Relaxed structures: Fm-3m CoSi2(111) on Fm-3m NiSi2(111)

1 cell of CoSi2(111) on 1 of NiSi2(111), with [01-1] along [10-1]; the film is strained by +1.2% and +1.2% in the plane and −0.7% along its normal. The learned potential PET-MAD placed the film on the substrate, for up to three pairs of terminations. DFT then relaxed up to 6 Å on each side of the interface, with the rest of the substrate held and the rest of the film rigid, and the same atoms of each slab alone.

The strained slab of Fm-3m CoSi2(111) alone (4 Co and 8 Si atoms), relaxed in r2SCAN+rVV10:
12
Lattice="3.8004 0 0 -1.9002 3.2912 0 0 0 24" pbc="T T F"
Si 0.011 0 6.846
Co 1.915 1.095 7.467
Si 0.018 2.19 8.192
Si 1.92 1.092 9.741
Co 0.026 2.186 10.488
Si -1.871 3.281 11.204
Si 0.012 2.194 12.776
Co -1.889 3.288 13.516
Si 1.912 1.098 14.265
Si -1.886 3.29 15.815
Co 1.916 1.095 16.558
Si 0.012 2.192 17.16
